Relaxed structures from a DFT study of V on Si's site at the C core of the basal 90° Shockley partial in SiC (P63mc)

They can include metastable forms and reference structures, such as a clean host or a free molecule. Learned potentials proposed many of the starting structures, and made any amorphous part.

The defect in the dipole's cell (C448Si447V, net moment 1 μB), relaxed in r2SCAN:
896
Lattice="19.5527 -20.1928 -1.5565 17.7566 20.1928 1.5522 0 0 12.3107" pbc="T T T"
Si 8.974 -2.385 -0.178
C 8.89 -5.503 -0.06
C 17.579 -17.965 -0.018
Si 19.371 -17.343 -0.014
C 19.456 -15.45 -0.014
Si 15.939 -14.795 -0.014
Si 21.245 -14.825 -0.015
C 15.97 -12.905 -0.013
C 21.284 -12.921 -0.015
Si 14.206 -12.275 -0.012
Si 19.513 -12.288 -0.014
Si 24.854 -12.309 -0.02
C 14.205 -10.402 -0.013
C 19.521 -10.396 -0.012
C 24.866 -10.397 -0.015
Si 12.429 -9.791 -0.014
Si 17.743 -9.765 -0.011
Si 23.084 -9.755 -0.013
Si 28.433 -9.76 -0.016
C 12.412 -7.917 -0.018
C 17.721 -7.873 -0.01
C 23.076 -7.844 -0.01
C 28.442 -7.83 -0.009
Si 8.883 -7.353 -0.034
Si 14.172 -7.283 -0.011
Si 19.49 -7.241 -0.009
Si 24.858 -7.198 -0.009
Si 30.234 -7.205 -0.018
C 14.131 -5.406 -0.007
C 19.436 -5.351 -0.007
C 24.829 -5.285 -0.003
C 30.26 -5.288 -0.022
Si 10.645 -4.887 -0.016
Si 5.408 -4.809 -0.017
Si 15.875 -4.748 -0.005
Si 21.201 -4.706 -0.008
Si 32.08 -4.689 -0.013
Si 26.618 -4.618 0.03
C 10.653 -3.055 -0.004
C 5.484 -2.91 -0.012
C 15.774 -2.857 0.002
C 21.086 -2.811 -0.011
C 32.162 -2.784 -0.019
Si 3.757 -2.256 0
Si 13.99 -2.254 0.005
Si 19.266 -2.198 -0.004
Si 24.641 -2.115 0.012
Si 30.374 -2.107 -0.03
C 3.954 -0.393 0.028
C 13.785 -0.366 0.029
C 19.056 -0.312 -0.001
C 36.007 -0.305 -0.01
C 26.563 -2.683 0.091
Si 11.991 0.23 0.074
V 5.922 0.165 0.194
Si 27.169 0.538 0.37
Si 9.409 0.201 1.222
C 8.083 -3.027 1.374
Si 25.078 0.535 1.404
C 8.969 2.093 1.421
C 20.232 -17.98 1.528
C 22.121 -15.467 1.525
C 16.806 -15.432 1.524
Si 18.585 -14.808 1.524
Si 23.921 -14.849 1.521
C 13.326 -12.882 1.527
C 18.623 -12.912 1.525
C 23.954 -12.937 1.521
Si 16.857 -12.281 1.525
Si 22.179 -12.295 1.524
C 11.549 -10.41 1.527
C 16.86 -10.398 1.526
C 22.191 -10.394 1.526
C 27.54 -10.407 1.522
Si 9.773 -9.807 1.524
Si 15.085 -9.776 1.527
Si 20.409 -9.762 1.527
Si 25.761 -9.753 1.524
C 9.765 -7.943 1.512
C 15.063 -7.893 1.527
C 20.391 -7.862 1.53
C 25.762 -7.831 1.529
Si 11.531 -7.326 1.527
Si 16.824 -7.256 1.529
Si 22.167 -7.225 1.529
Si 27.549 -7.187 1.534
C 6.259 -5.453 1.516
C 11.511 -5.466 1.53
C 16.773 -5.371 1.533
C 22.118 -5.33 1.531
C 27.556 -5.267 1.546
Si 8.033 -4.877 1.462
Si 13.243 -4.788 1.531
Si 18.527 -4.726 1.532
Si 23.892 -4.675 1.533
Si 29.384 -4.655 1.531
C 2.881 -2.882 1.543
C 13.171 -2.897 1.544
C 18.413 -2.833 1.535
C 23.775 -2.781 1.536
C 29.453 -2.758 1.532
Si 6.391 -2.351 1.532
Si 11.4 -2.312 1.531
Si 16.61 -2.217 1.543
Si 21.938 -2.175 1.533
Si 33.116 -2.173 1.524
C 1.335 -0.32 1.548
C 21.692 -0.292 1.531
C 33.358 -0.281 1.498
Si 19.893 0.328 1.541
Si 35.159 0.336 1.52
Si 29.925 0.395 1.522
C 3.357 2.189 1.541
C 19.725 2.221 1.543
Si 5.189 2.795 1.536
Si 10.754 2.757 1.52
Si 16.154 2.822 1.547
Si 21.469 2.865 1.54
Si 31.857 2.894 1.541
C 5.25 4.702 1.537
C 10.69 4.66 1.533
C 16.068 4.712 1.543
C 21.396 4.75 1.545
C 31.921 4.78 1.541
Si 7.059 5.31 1.508
Si 12.471 5.316 1.541
Si 17.838 5.355 1.543
Si 28.426 5.458 1.547
C 7.079 7.232 1.527
C 12.445 7.227 1.541
C 17.798 7.251 1.543
C 23.119 7.283 1.547
C 28.426 7.323 1.542
Si 10.656 7.857 1.538
Si 16.013 7.87 1.543
Si 21.342 7.887 1.544
Si 26.651 7.916 1.548
C 10.659 9.774 1.542
C 16.007 9.764 1.543
C 21.329 9.765 1.542
C 26.644 9.777 1.539
Si 14.229 10.402 1.543
Si 19.558 10.396 1.543
Si 24.867 10.384 1.54
C 14.251 12.309 1.545
C 19.572 12.287 1.543
C 24.866 12.252 1.535
Si 16.039 12.929 1.545
Si 21.347 12.899 1.541
C 16.094 14.823 1.547
C 21.388 14.782 1.541
Si 17.89 15.448 1.546
Si 16.254 17.993 1.548
Si 27.66 -2.092 1.607
C 11.163 -0.422 1.596
C 16.392 -0.331 1.56
Si 3.146 0.298 1.551
Si 14.57 0.285 1.585
C 14.383 2.178 1.552
C 30.082 2.289 1.557
C 24.91 2.387 1.551
Si 26.662 2.992 1.601
C 26.665 4.847 1.573
Si 23.147 5.404 1.551
C 18.002 17.344 1.55
C 28.155 -0.239 1.736
C 6.871 -0.516 1.849
C 8.332 -0.551 2.534
Si 8.831 -2.372 2.925
Si 8.884 -7.341 3.047
C 8.881 -5.48 3.024
Si 24.682 -2.119 3.044
C 24.409 -0.237 3.001
C 30.818 -0.249 3.013
Si 22.553 0.36 3.049
Si 32.562 0.361 3.049
Si 7.945 2.721 2.976
C 7.957 4.644 3.028
C 17.574 -17.964 3.061
Si 19.366 -17.341 3.064
C 19.452 -15.448 3.063
Si 15.95 -14.782 3.064
Si 21.241 -14.823 3.062
C 15.977 -12.897 3.065
C 21.282 -12.92 3.062
Si 14.209 -12.277 3.067
Si 19.511 -12.288 3.064
Si 24.855 -12.31 3.058
C 14.207 -10.404 3.067
C 19.52 -10.396 3.066
C 24.867 -10.398 3.063
Si 12.432 -9.795 3.065
Si 17.742 -9.767 3.067
Si 23.084 -9.756 3.065
Si 28.433 -9.759 3.064
C 12.419 -7.927 3.061
C 17.72 -7.874 3.068
C 23.076 -7.844 3.068
C 28.442 -7.83 3.073
Si 14.174 -7.284 3.064
Si 19.489 -7.242 3.069
Si 24.858 -7.199 3.068
Si 30.234 -7.205 3.075
C 14.134 -5.407 3.066
C 19.435 -5.352 3.071
C 24.831 -5.289 3.069
C 30.262 -5.288 3.083
Si 5.411 -4.815 3.064
Si 10.624 -4.837 3.054
Si 15.875 -4.747 3.072
Si 21.199 -4.708 3.07
Si 32.087 -4.697 3.072
Si 26.621 -4.62 3.075
C 5.501 -2.933 3.071
C 10.59 -2.947 3.064
C 15.771 -2.853 3.08
C 21.08 -2.815 3.071
C 32.181 -2.802 3.076
C 26.571 -2.688 3.078
Si 3.787 -2.247 3.073
Si 13.981 -2.248 3.089
Si 19.263 -2.199 3.075
Si 30.411 -2.111 3.068
C 13.701 -0.366 3.144
C 3.987 -0.349 3.093
C 19.046 -0.315 3.074
C 35.997 -0.302 3.072
Si 0.5 0.321 3.088
Si 17.247 0.311 3.087
C 6.07 2.144 3.073
C 11.665 2.119 3.091
C 17.071 2.204 3.083
C 22.354 2.247 3.081
C 32.71 2.255 3.074
C 27.526 2.377 3.147
Si 2.49 2.829 3.085
Si 13.455 2.782 3.092
Si 18.825 2.843 3.08
Si 24.07 2.93 3.101
Si 34.485 2.871 3.073
Si 29.276 2.999 3.091
C 13.378 4.681 3.082
C 18.741 4.73 3.081
C 24.03 4.801 3.101
C 29.3 4.851 3.082
Si 9.761 5.281 3.066
Si 15.158 5.335 3.083
Si 20.501 5.374 3.082
Si 25.782 5.445 3.107
Si 31.07 5.436 3.08
C 9.759 7.21 3.075
C 15.123 7.239 3.082
C 20.463 7.263 3.082
C 25.77 7.312 3.091
Si 7.979 7.865 3.07
Si 13.334 7.861 3.082
Si 18.683 7.878 3.081
Si 23.994 7.904 3.086
Si 29.31 7.919 3.082
C 13.332 9.768 3.083
C 18.672 9.765 3.081
C 23.983 9.771 3.08
Si 11.553 10.42 3.081
Si 16.898 10.398 3.082
Si 22.211 10.391 3.08
C 11.568 12.344 3.084
C 16.918 12.296 3.083
C 22.218 12.271 3.079
Si 18.698 12.916 3.083
Si 23.991 12.869 3.074
Si 13.366 12.951 3.083
C 18.751 14.805 3.085
C 13.411 14.851 3.084
Si 20.535 15.422 3.085
Si 15.221 15.467 3.085
C 15.326 17.365 3.085
Si 18.906 17.976 3.092
Si 11.823 0.219 3.192
Si 5.783 0.259 3.162
Si 27.874 0.565 3.442
Si 8.36 0.21 4.324
C 8.062 -3.009 4.506
Si 29.968 0.541 4.471
C 8.8 2.081 4.509
C 20.23 -17.978 4.601
Si 22.036 -17.358 4.604
C 22.119 -15.463 4.6
C 16.804 -15.434 4.603
Si 18.584 -14.809 4.604
Si 23.918 -14.845 4.596
C 13.323 -12.889 4.606
C 18.623 -12.913 4.604
C 23.953 -12.935 4.597
Si 16.857 -12.281 4.605
Si 22.178 -12.294 4.601
C 11.55 -10.41 4.604
C 16.86 -10.397 4.606
C 22.191 -10.393 4.604
C 27.539 -10.408 4.599
Si 9.774 -9.809 4.599
Si 15.084 -9.775 4.605
Si 20.409 -9.76 4.605
Si 25.761 -9.753 4.603
C 9.766 -7.946 4.586
C 15.062 -7.891 4.605
C 20.393 -7.86 4.607
C 25.761 -7.829 4.607
Si 11.53 -7.325 4.592
Si 16.824 -7.256 4.607
Si 22.17 -7.222 4.607
Si 27.544 -7.178 4.613
C 6.258 -5.461 4.597
C 11.51 -5.461 4.587
C 16.772 -5.371 4.611
C 22.125 -5.325 4.609
C 27.534 -5.243 4.625
Si 8.023 -4.87 4.562
Si 13.25 -4.799 4.607
Si 18.526 -4.726 4.611
Si 23.903 -4.668 4.607
Si 29.338 -4.604 4.608
C 2.893 -2.864 4.615
C 13.186 -2.919 4.618
C 18.412 -2.834 4.614
C 23.809 -2.766 4.599
C 29.336 -2.63 4.604
Si 11.42 -2.367 4.634
Si 6.381 -2.294 4.611
Si 16.612 -2.217 4.619
Si 21.949 -2.172 4.603
Si 33.126 -2.174 4.606
C 1.362 -0.317 4.632
C 16.406 -0.331 4.626
C 21.693 -0.293 4.58
C 33.358 -0.282 4.604
Si 14.597 0.287 4.644
Si 19.892 0.328 4.603
Si 35.156 0.337 4.613
Si 25.118 0.387 4.6
C 3.369 2.189 4.628
C 14.399 2.18 4.626
C 19.72 2.22 4.617
C 24.957 2.285 4.632
C 30.14 2.391 4.62
Si 10.686 2.686 4.603
Si 5.201 2.79 4.629
Si 16.162 2.825 4.623
Si 21.462 2.865 4.617
Si 31.891 2.937 4.615
C 10.657 4.621 4.612
C 5.256 4.693 4.616
C 16.073 4.714 4.621
C 21.393 4.751 4.621
C 26.662 4.834 4.649
C 31.94 4.809 4.617
Si 7.064 5.297 4.589
Si 12.454 5.296 4.618
Si 17.841 5.357 4.62
Si 23.14 5.417 4.627
Si 28.426 5.448 4.63
C 7.081 7.224 4.605
C 12.436 7.216 4.618
C 17.8 7.252 4.621
C 23.115 7.291 4.624
C 28.426 7.316 4.623
Si 10.653 7.856 4.615
Si 16.014 7.87 4.62
Si 21.339 7.89 4.622
Si 26.651 7.914 4.626
C 10.658 9.774 4.619
C 16.007 9.765 4.62
C 21.327 9.767 4.62
C 26.644 9.775 4.617
Si 14.23 10.405 4.62
Si 19.557 10.396 4.62
Si 24.869 10.385 4.617
C 14.251 12.312 4.622
C 19.572 12.286 4.621
C 24.867 12.256 4.612
Si 16.04 12.93 4.622
Si 21.347 12.898 4.62
C 16.094 14.824 4.623
C 21.391 14.779 4.62
Si 17.89 15.45 4.624
C 18 17.348 4.629
Si 16.25 17.994 4.627
Si 27.379 -2.064 4.673
C 6.604 -0.397 4.699
Si 3.184 0.299 4.654
Si 26.668 2.973 4.675
C 11.027 -0.537 4.846
C 26.893 -0.232 4.798
C 9.49 -0.556 5.542
Si 8.977 -2.387 5.982
C 17.578 -17.965 6.137
Si 19.369 -17.341 6.141
C 19.455 -15.448 6.141
Si 15.939 -14.795 6.142
Si 21.243 -14.823 6.141
C 15.97 -12.905 6.143
C 21.284 -12.92 6.141
Si 14.206 -12.275 6.143
Si 19.512 -12.288 6.142
Si 24.853 -12.308 6.136
C 14.205 -10.402 6.143
C 19.521 -10.395 6.143
C 24.866 -10.397 6.141
Si 12.43 -9.791 6.142
Si 17.743 -9.765 6.144
Si 23.084 -9.755 6.143
Si 28.433 -9.76 6.139
C 12.412 -7.918 6.139
C 17.721 -7.873 6.146
C 23.076 -7.844 6.146
C 28.442 -7.83 6.146
Si 8.884 -7.354 6.122
Si 14.172 -7.283 6.145
Si 19.49 -7.241 6.146
Si 24.858 -7.197 6.147
Si 30.234 -7.205 6.138
C 8.891 -5.505 6.097
C 14.131 -5.406 6.15
C 19.436 -5.351 6.148
C 30.26 -5.288 6.133
Si 10.646 -4.889 6.14
Si 5.409 -4.811 6.134
Si 21.201 -4.706 6.147
Si 32.08 -4.689 6.142
C 5.491 -2.925 6.135
C 21.086 -2.811 6.145
C 32.161 -2.784 6.136
Si 30.373 -2.107 6.125
C 24.233 -0.261 6.104
C 36.009 -0.304 6.143
C 30.64 -0.216 6.077
Si 22.489 0.351 6.13
Si 32.493 0.371 6.121
C 11.691 2.121 6.146
Si 7.954 2.725 6.094
C 7.959 4.647 6.127
Si 9.76 5.284 6.146
Si 7.978 7.865 6.147
C 24.829 -5.285 6.152
Si 15.875 -4.748 6.151
Si 26.618 -4.617 6.186
C 10.655 -3.058 6.153
C 15.775 -2.857 6.159
C 26.563 -2.683 6.246
Si 13.991 -2.254 6.163
Si 3.79 -2.237 6.16
Si 19.266 -2.198 6.151
Si 24.641 -2.115 6.167
C 13.786 -0.366 6.187
C 4.054 -0.344 6.216
C 19.056 -0.312 6.154
Si 11.993 0.228 6.234
Si 0.498 0.323 6.158
Si 17.242 0.311 6.168
C 6.099 2.145 6.183
C 17.069 2.204 6.164
C 22.345 2.246 6.152
C 32.697 2.257 6.152
C 27.514 2.354 6.226
Si 13.467 2.795 6.156
Si 18.825 2.841 6.16
Si 24.065 2.934 6.155
Si 29.268 2.947 6.174
Si 34.48 2.868 6.154
C 13.383 4.688 6.157
C 18.741 4.729 6.16
C 24.028 4.803 6.159
C 29.293 4.82 6.167
Si 15.161 5.339 6.157
Si 20.501 5.373 6.161
Si 25.782 5.443 6.18
Si 31.063 5.425 6.158
C 9.76 7.212 6.153
C 15.124 7.24 6.158
C 20.463 7.262 6.16
C 25.769 7.31 6.167
Si 13.335 7.86 6.156
Si 18.683 7.878 6.16
Si 23.994 7.903 6.163
Si 29.311 7.92 6.159
C 13.334 9.765 6.158
C 18.672 9.765 6.159
C 23.984 9.77 6.157
Si 11.555 10.415 6.158
Si 16.898 10.399 6.16
Si 22.211 10.39 6.158
C 11.574 12.333 6.162
C 16.918 12.298 6.16
C 22.218 12.269 6.157
Si 13.369 12.949 6.163
Si 18.7 12.918 6.16
Si 23.991 12.866 6.153
C 13.416 14.848 6.166
C 18.754 14.809 6.161
Si 20.54 15.43 6.16
Si 15.223 15.466 6.163
C 15.332 17.364 6.166
Si 18.913 17.98 6.169
Si 5.932 0.248 6.279
Si 27.169 0.538 6.525
Si 9.411 0.206 7.37
C 8.071 -3.028 7.525
Si 8.029 -4.877 7.616
Si 25.078 0.535 7.559
C 8.97 2.097 7.572
C 20.229 -17.98 7.681
C 22.12 -15.465 7.681
C 16.806 -15.433 7.68
Si 23.92 -14.85 7.676
Si 18.585 -14.808 7.68
C 13.326 -12.882 7.682
C 18.623 -12.912 7.68
C 23.954 -12.938 7.676
Si 16.857 -12.281 7.681
Si 22.179 -12.295 7.679
C 11.549 -10.411 7.682
C 16.86 -10.398 7.682
C 22.191 -10.394 7.682
C 27.54 -10.407 7.678
Si 9.773 -9.807 7.68
Si 15.085 -9.777 7.682
Si 20.409 -9.762 7.683
Si 25.76 -9.753 7.68
C 9.765 -7.943 7.669
C 15.064 -7.893 7.682
C 20.391 -7.862 7.685
C 25.762 -7.831 7.684
Si 11.53 -7.326 7.683
Si 16.825 -7.257 7.685
Si 22.167 -7.225 7.685
Si 27.549 -7.187 7.689
C 6.256 -5.456 7.671
C 11.51 -5.465 7.689
C 16.773 -5.371 7.689
C 22.118 -5.33 7.687
C 27.556 -5.267 7.701
Si 13.242 -4.787 7.688
Si 18.527 -4.726 7.688
Si 23.892 -4.675 7.689
Si 29.384 -4.655 7.687
C 2.885 -2.872 7.689
C 13.169 -2.896 7.701
C 18.413 -2.833 7.691
C 23.775 -2.781 7.691
C 29.453 -2.758 7.687
Si 6.371 -2.356 7.68
Si 11.397 -2.311 7.688
Si 16.611 -2.216 7.699
Si 21.938 -2.175 7.689
Si 33.115 -2.173 7.679
C 1.338 -0.317 7.696
C 16.393 -0.331 7.716
C 21.692 -0.292 7.686
C 33.356 -0.281 7.651
Si 3.144 0.303 7.71
Si 14.572 0.285 7.742
Si 19.894 0.328 7.696
Si 35.156 0.336 7.672
Si 29.925 0.395 7.678
C 3.352 2.195 7.7
C 14.384 2.178 7.708
C 19.725 2.221 7.698
C 30.082 2.289 7.712
C 24.91 2.387 7.707
Si 5.18 2.803 7.696
Si 10.755 2.759 7.674
Si 16.155 2.822 7.702
Si 21.469 2.865 7.695
Si 31.857 2.894 7.697
C 5.248 4.702 7.689
C 10.689 4.662 7.688
C 16.069 4.713 7.698
C 21.396 4.75 7.7
C 26.665 4.847 7.728
C 31.921 4.78 7.697
Si 7.057 5.31 7.665
Si 12.471 5.317 7.696
Si 17.839 5.355 7.698
Si 23.147 5.404 7.706
Si 28.426 5.458 7.703
C 7.078 7.232 7.682
C 12.444 7.227 7.696
C 17.798 7.251 7.698
C 23.119 7.283 7.702
C 28.426 7.322 7.698
Si 10.655 7.855 7.693
Si 16.013 7.87 7.698
Si 21.342 7.887 7.699
Si 26.651 7.916 7.703
C 10.658 9.773 7.697
C 16.007 9.765 7.698
C 21.329 9.765 7.697
C 26.644 9.777 7.694
Si 14.229 10.402 7.698
Si 19.558 10.396 7.698
Si 24.867 10.383 7.695
C 14.251 12.309 7.701
C 19.572 12.286 7.698
C 24.866 12.251 7.69
Si 16.04 12.929 7.7
Si 21.347 12.898 7.696
C 16.095 14.823 7.702
C 21.389 14.781 7.696
Si 17.891 15.449 7.701
C 18.003 17.346 7.704
Si 16.254 17.994 7.702
Si 27.66 -2.092 7.762
C 11.16 -0.42 7.758
Si 26.662 2.992 7.757
C 6.746 -0.521 7.904
C 28.155 -0.239 7.892
C 8.272 -0.524 8.632
Si 8.805 -2.354 9.068
Si 7.943 2.723 9.127
C 17.574 -17.965 9.217
Si 19.366 -17.342 9.219
C 19.453 -15.449 9.219
Si 15.95 -14.782 9.22
Si 21.242 -14.823 9.219
C 15.977 -12.897 9.221
C 21.283 -12.921 9.218
Si 14.209 -12.277 9.223
Si 19.511 -12.288 9.22
Si 24.856 -12.311 9.213
C 14.207 -10.404 9.222
C 19.52 -10.396 9.222
C 24.867 -10.398 9.219
Si 12.432 -9.795 9.22
Si 17.742 -9.767 9.222
Si 23.085 -9.756 9.221
Si 28.433 -9.759 9.219
C 12.419 -7.927 9.217
C 17.72 -7.874 9.224
C 23.076 -7.845 9.223
C 28.442 -7.83 9.229
Si 8.882 -7.34 9.203
Si 14.174 -7.284 9.22
Si 19.489 -7.242 9.224
Si 24.858 -7.199 9.223
Si 30.234 -7.205 9.23
C 8.878 -5.479 9.179
C 14.134 -5.406 9.222
C 19.435 -5.352 9.227
C 24.831 -5.289 9.224
C 30.262 -5.288 9.238
Si 5.406 -4.82 9.219
Si 10.618 -4.831 9.208
Si 15.875 -4.746 9.228
Si 21.199 -4.708 9.226
Si 32.087 -4.697 9.228
Si 26.621 -4.62 9.23
C 5.49 -2.942 9.224
C 10.573 -2.936 9.217
C 15.771 -2.853 9.236
C 21.08 -2.816 9.226
C 32.181 -2.802 9.231
C 26.571 -2.688 9.233
Si 3.778 -2.25 9.228
Si 13.981 -2.247 9.244
Si 19.264 -2.199 9.231
Si 24.682 -2.119 9.2
Si 30.411 -2.111 9.223
C 3.961 -0.352 9.249
C 19.046 -0.315 9.229
C 35.991 -0.302 9.221
C 24.409 -0.237 9.156
C 30.818 -0.249 9.168
Si 0.49 0.321 9.235
Si 17.248 0.311 9.243
Si 22.553 0.36 9.205
Si 32.562 0.361 9.204
C 6.068 2.136 9.216
C 11.665 2.122 9.245
C 17.071 2.205 9.239
C 22.354 2.247 9.237
C 32.71 2.255 9.229
Si 2.487 2.831 9.243
Si 13.455 2.784 9.247
Si 18.825 2.844 9.235
Si 34.485 2.87 9.228
Si 29.276 2.999 9.247
C 7.955 4.644 9.182
C 13.379 4.682 9.237
C 18.741 4.731 9.236
C 29.3 4.851 9.237
Si 9.76 5.281 9.222
Si 15.158 5.336 9.238
Si 20.501 5.374 9.238
Si 31.07 5.436 9.236
C 9.759 7.21 9.231
C 15.123 7.239 9.237
C 20.463 7.262 9.238
C 25.77 7.311 9.246
Si 7.978 7.865 9.225
Si 13.334 7.861 9.237
Si 18.683 7.878 9.237
Si 23.994 7.904 9.241
Si 29.31 7.918 9.237
C 13.332 9.768 9.238
C 18.672 9.765 9.236
C 23.984 9.77 9.235
Si 11.553 10.42 9.236
Si 16.898 10.399 9.237
Si 22.211 10.39 9.235
C 11.568 12.344 9.239
C 16.918 12.297 9.238
C 22.217 12.27 9.234
Si 18.699 12.917 9.237
Si 23.99 12.868 9.229
Si 13.366 12.951 9.238
C 18.752 14.806 9.239
C 13.41 14.851 9.238
Si 20.537 15.426 9.236
Si 15.22 15.467 9.239
C 15.325 17.365 9.239
Si 18.908 17.978 9.243
C 13.701 -0.365 9.3
Si 11.823 0.222 9.35
Si 5.75 0.251 9.276
C 27.526 2.377 9.303
Si 24.07 2.93 9.256
C 24.03 4.801 9.256
Si 25.782 5.445 9.262
Si 27.875 0.565 9.598
Si 8.333 0.228 10.46
Si 29.969 0.54 10.626
C 9.766 -7.944 10.741
Si 11.529 -7.323 10.746
C 11.508 -5.458 10.74
Si 8.02 -4.866 10.715
C 8.053 -3.003 10.659
C 21.693 -0.293 10.736
C 8.801 2.088 10.659
Si 7.066 5.296 10.745
C 20.231 -17.981 10.757
C 22.12 -15.466 10.755
C 16.804 -15.435 10.759
Si 23.921 -14.85 10.751
Si 18.584 -14.81 10.759
C 13.322 -12.889 10.761
C 18.623 -12.913 10.759
C 23.954 -12.938 10.752
Si 16.857 -12.281 10.761
Si 22.179 -12.295 10.756
C 11.55 -10.41 10.759
C 16.86 -10.398 10.762
C 22.191 -10.394 10.759
C 27.539 -10.408 10.755
Si 9.773 -9.808 10.755
Si 15.085 -9.775 10.76
Si 20.41 -9.761 10.76
Si 25.761 -9.753 10.758
C 15.063 -7.891 10.761
C 20.393 -7.86 10.762
C 25.761 -7.829 10.763
Si 16.824 -7.256 10.762
Si 22.17 -7.222 10.762
Si 27.544 -7.178 10.768
C 6.255 -5.458 10.755
C 16.772 -5.371 10.766
C 22.125 -5.325 10.764
C 27.534 -5.243 10.78
Si 13.248 -4.798 10.761
Si 18.526 -4.726 10.766
Si 23.903 -4.668 10.762
Si 29.338 -4.604 10.763
C 2.88 -2.88 10.763
C 13.181 -2.917 10.771
C 18.412 -2.833 10.769
C 23.809 -2.766 10.754
C 29.336 -2.63 10.759
Si 11.414 -2.363 10.786
Si 6.367 -2.302 10.758
Si 16.612 -2.217 10.774
Si 21.95 -2.172 10.759
Si 33.126 -2.174 10.761
Si 27.379 -2.064 10.828
C 6.571 -0.413 10.792
C 1.335 -0.319 10.775
C 16.407 -0.331 10.781
C 33.358 -0.282 10.759
Si 3.151 0.293 10.8
Si 14.598 0.288 10.799
Si 19.892 0.328 10.758
Si 35.156 0.336 10.767
Si 25.118 0.387 10.755
C 3.367 2.185 10.782
C 14.399 2.181 10.781
C 19.72 2.22 10.773
C 24.957 2.285 10.788
C 30.14 2.391 10.775
Si 10.687 2.687 10.756
Si 5.208 2.774 10.784
Si 16.162 2.825 10.778
Si 21.462 2.865 10.773
Si 31.891 2.936 10.771
Si 26.668 2.973 10.83
C 10.658 4.622 10.767
C 5.257 4.687 10.769
C 16.073 4.714 10.776
C 21.393 4.751 10.776
C 26.662 4.834 10.804
C 31.941 4.809 10.772
Si 12.454 5.297 10.772
Si 17.841 5.357 10.776
Si 23.14 5.417 10.782
Si 28.426 5.448 10.786
C 7.081 7.224 10.76
C 12.437 7.217 10.773
C 17.8 7.252 10.776
C 23.115 7.291 10.779
C 28.426 7.316 10.778
Si 10.654 7.857 10.77
Si 16.014 7.87 10.775
Si 21.339 7.89 10.777
Si 26.651 7.914 10.782
C 10.658 9.775 10.773
C 16.007 9.765 10.775
C 21.327 9.767 10.775
C 26.643 9.775 10.772
Si 14.23 10.405 10.775
Si 19.557 10.396 10.775
Si 24.868 10.385 10.773
C 14.25 12.311 10.777
C 19.57 12.285 10.776
C 24.866 12.256 10.768
Si 16.039 12.93 10.777
Si 21.346 12.895 10.773
C 16.093 14.824 10.778
C 21.387 14.775 10.773
Si 17.889 15.449 10.777
C 17.998 17.347 10.78
Si 16.248 17.994 10.779
C 11.019 -0.533 10.998
C 26.893 -0.232 10.954
C 9.473 -0.553 11.679
C 30.641 -0.216 12.233
Si 7.961 2.733 12.247
C 24.233 -0.261 12.259
Si 0.495 0.319 12.314
Si 17.242 0.311 12.323
Si 22.489 0.351 12.285
Si 32.495 0.371 12.277
C 11.69 2.122 12.301
C 6.129 2.179 12.337
C 17.068 2.204 12.319
C 22.345 2.246 12.307
C 32.698 2.256 12.308
Si 2.486 2.831 12.314
Si 13.466 2.795 12.311
Si 18.825 2.841 12.315
Si 24.065 2.934 12.31
Si 29.268 2.947 12.33
Si 34.481 2.867 12.31
C 7.969 4.656 12.282
C 13.383 4.689 12.312
C 18.741 4.729 12.315
C 24.028 4.803 12.314
C 29.293 4.82 12.323
Si 9.764 5.289 12.301
Si 15.161 5.339 12.313
Si 20.501 5.373 12.316
Si 25.782 5.443 12.336
Si 31.063 5.425 12.313
C 9.762 7.215 12.308
C 15.124 7.24 12.313
C 20.463 7.262 12.316
C 25.769 7.31 12.323
Si 7.979 7.864 12.302
Si 13.335 7.86 12.311
Si 18.683 7.878 12.315
Si 23.994 7.903 12.318
Si 29.31 7.92 12.315
C 13.334 9.765 12.313
C 18.672 9.765 12.315
C 23.983 9.77 12.313
Si 11.555 10.415 12.314
Si 16.898 10.398 12.315
Si 22.211 10.39 12.313
C 11.574 12.333 12.317
C 16.917 12.296 12.316
C 22.217 12.27 12.312
Si 13.368 12.948 12.318
Si 18.698 12.916 12.315
Si 23.99 12.867 12.309
C 13.416 14.848 12.321
C 18.749 14.805 12.316
Si 20.534 15.423 12.312
Si 15.223 15.465 12.319
C 15.333 17.363 12.32
Si 18.904 17.977 12.32
C 27.514 2.354 12.382
